Relaxed structures from a DFT study of La in place of Hf paired with a vacancy of O at the 180° domain wall on (110) in polar orthorhombic (Pca21) HfO2

They can include metastable forms and reference structures, such as a clean host or a free molecule. Learned potentials proposed many of the starting structures, and made any amorphous part.

The defect with the wall at one place (Hf71LaO143, charge +1), relaxed in r2SCAN+rVV10:
215
Lattice="10.0866 0 0 5.0433 7.2485 0 -0.0003 -2.2164 32.4521" pbc="T T T"
O 2.246 2.004 0.062
O 7.289 2.004 0.062
Hf 7.674 3.919 0.711
Hf 12.718 3.919 0.711
Hf 2.427 0.141 0.833
Hf 7.471 0.14 0.833
O 4.589 2.918 1.027
O 9.632 2.918 1.027
O 6.32 5.589 1.016
O 11.363 5.589 1.016
O 8.835 5.638 1.114
O 13.878 5.638 1.114
O 3.761 0.587 2.43
O 8.805 0.587 2.431
O 7.004 3.279 2.514
O 12.047 3.278 2.514
O 1.242 0.608 2.614
O 6.286 0.607 2.614
Hf 5.048 6.07 2.732
Hf 10.091 6.07 2.732
Hf 5.075 2.309 2.884
Hf 10.118 2.309 2.884
O 4.443 4.244 3.412
O 9.487 4.245 3.412
O 6.937 5.742 3.755
O 11.98 5.742 3.756
Hf 2.546 0.458 4.287
Hf 7.59 0.458 4.288
Hf 7.604 3.952 4.418
Hf 12.647 3.952 4.418
O 3.811 2.117 4.609
O 8.854 2.118 4.609
O 9.429 6.664 4.633
O 14.472 6.664 4.633
O 6.336 2.236 4.689
O 11.379 2.237 4.689
O 1.872 -0.12 6.113
O 6.915 -0.12 6.113
O 3.813 4.31 6.088
O 8.855 4.311 6.09
O 6.332 4.415 6.186
O 11.375 4.417 6.187
Hf 5.071 2.591 6.335
Hf 10.114 2.592 6.336
Hf 5.073 6.09 6.46
Hf 10.116 6.091 6.46
O 4.402 0.784 6.989
O 9.445 0.785 6.988
O 6.914 2.285 7.4
O 11.961 2.286 7.395
Hf 7.594 4.236 7.893
Hf 12.638 4.237 7.892
Hf 2.554 0.486 8.02
Hf 7.598 0.486 8.023
O 8.859 5.906 8.192
O 13.902 5.905 8.188
O 4.39 3.184 8.261
O 9.429 3.183 8.261
O 6.337 6.016 8.29
O 11.38 6.021 8.294
O 3.813 0.838 9.699
O 8.854 0.83 9.698
O 6.92 3.663 9.73
O 11.954 3.668 9.721
O 1.292 0.946 9.789
O 6.335 0.947 9.804
Hf 5.078 6.369 9.94
Hf 10.117 6.376 9.937
Hf 5.083 2.625 10.064
Hf 10.121 2.617 10.066
O 4.401 4.571 10.592
O 9.453 4.57 10.601
O 6.928 6.065 10.999
O 11.959 6.077 11.017
Hf 2.55 0.761 11.496
Hf 7.61 0.766 11.508
Hf 7.61 4.267 11.626
Hf 12.628 4.27 11.617
O 3.819 2.448 11.807
O 8.872 2.432 11.803
O 4.393 -0.278 11.878
O 9.48 -0.248 11.875
O 6.362 2.543 11.917
O 11.389 2.534 11.905
O 1.889 0.177 13.334
O 8.854 4.577 13.308
O 13.864 4.725 13.25
O 6.954 0.196 13.365
O 6.334 4.713 13.409
O 11.356 4.704 13.387
Hf 5.055 2.949 13.507
Hf 10.13 2.881 13.548
Hf 5.1 -0.855 13.669
Hf 10.12 -0.857 13.69
O 4.439 1.123 14.236
O 9.45 1.08 14.253
O 11.967 2.585 14.627
O 6.837 2.594 14.768
Hf 7.643 4.544 15.117
Hf 12.596 4.533 15.115
Hf 2.614 0.779 15.209
Hf 7.609 0.764 15.273
O 4.32 3.64 15.308
O 8.914 6.178 15.379
O 6.356 -0.962 15.508
O 1.344 -0.923 15.517
O 9.505 3.524 15.497
O 8.895 -1.041 15.579
O 3.763 0.912 16.955
O 8.899 1.236 16.95
O 11.411 1.297 17.011
O 12.063 3.946 17.036
O 7.151 4.088 17.032
Hf 10.239 -0.335 17.122
O 6.449 1.042 17.069
Hf 5.134 -0.652 17.203
La 5.14 2.859 17.174
Hf 10.111 2.962 17.339
O 9.578 4.858 18.006
O 6.994 -0.979 18.308
O 1.851 -0.875 18.287
Hf 2.616 1.024 18.804
Hf 7.624 0.987 18.809
O 9.487 -0.137 19.042
Hf 7.611 4.521 18.978
O 8.825 2.719 19.053
O 3.731 2.883 19.077
Hf 12.431 4.455 19.078
O 4.508 0.098 19.152
O 11.283 2.708 19.248
O 6.361 2.751 19.306
O 6.282 4.944 20.541
O 2.078 0.424 20.639
O 11.27 4.917 20.63
O 13.832 5.004 20.623
O 7.103 0.389 20.652
O 8.807 5.006 20.689
Hf 4.947 3.195 20.829
Hf 9.932 3.172 20.885
Hf 5.121 -0.565 20.988
Hf 10.173 -0.616 20.958
O 9.764 1.285 21.534
O 4.762 1.342 21.611
O 12.961 2.926 21.741
O 7.937 2.917 21.772
Hf 7.519 4.836 22.426
Hf 12.574 4.82 22.434
Hf 7.73 1.034 22.529
Hf 2.692 1.063 22.529
O 8.888 -0.762 22.69
O 3.836 -0.73 22.705
O 5.573 3.842 22.701
O 10.624 3.786 22.728
O 1.314 -0.686 22.767
O 6.363 -0.702 22.794
O 6.405 1.494 24.113
O 11.449 1.486 24.117
O 8.219 4.196 24.199
O 13.26 4.184 24.203
O 3.88 1.519 24.296
O 8.925 1.511 24.281
Hf 5.114 -0.275 24.438
Hf 10.164 -0.277 24.43
Hf 5.103 3.212 24.575
Hf 10.141 3.206 24.595
O 10.777 5.148 25.086
O 5.74 5.151 25.077
O 3.227 -0.597 25.434
O 8.272 -0.6 25.425
Hf 2.586 1.36 25.991
Hf 7.628 1.358 25.987
Hf 7.619 4.852 26.121
Hf 12.662 4.853 26.124
O 5.786 0.327 26.321
O 10.825 0.327 26.318
O 6.367 3.025 26.288
O 11.412 3.024 26.299
O 3.846 3.137 26.364
O 8.884 3.13 26.369
O 3.269 0.778 27.81
O 8.309 0.776 27.808
O 6.359 5.218 27.762
O 11.403 5.219 27.765
O 8.886 5.33 27.838
O 13.929 5.331 27.837
Hf 5.096 3.495 28.038
Hf 10.139 3.496 28.043
Hf 5.111 -0.259 28.165
Hf 10.154 -0.259 28.163
O 5.757 1.699 28.695
O 10.798 1.699 28.696
O 8.251 3.201 29.035
O 13.294 3.201 29.034
Hf 7.625 5.138 29.569
Hf 12.67 5.138 29.57
Hf 2.609 1.376 29.721
Hf 7.652 1.376 29.721
O 1.373 -0.409 29.835
O 6.416 -0.41 29.836
O 5.696 4.168 29.936
O 10.74 4.167 29.937
O 3.9 -0.388 30.013
O 8.943 -0.388 30.012
O 3.867 1.809 31.333
O 8.911 1.809 31.333
O 6.383 1.858 31.432
O 11.427 1.858 31.433
O 8.114 4.53 31.422
O 13.158 4.53 31.422
Hf 5.231 0.058 31.62
Hf 10.275 0.059 31.619
Hf 5.028 3.526 31.744
Hf 10.07 3.526 31.745
O 0.371 -1.806 32.384
O 5.413 -1.806 32.385
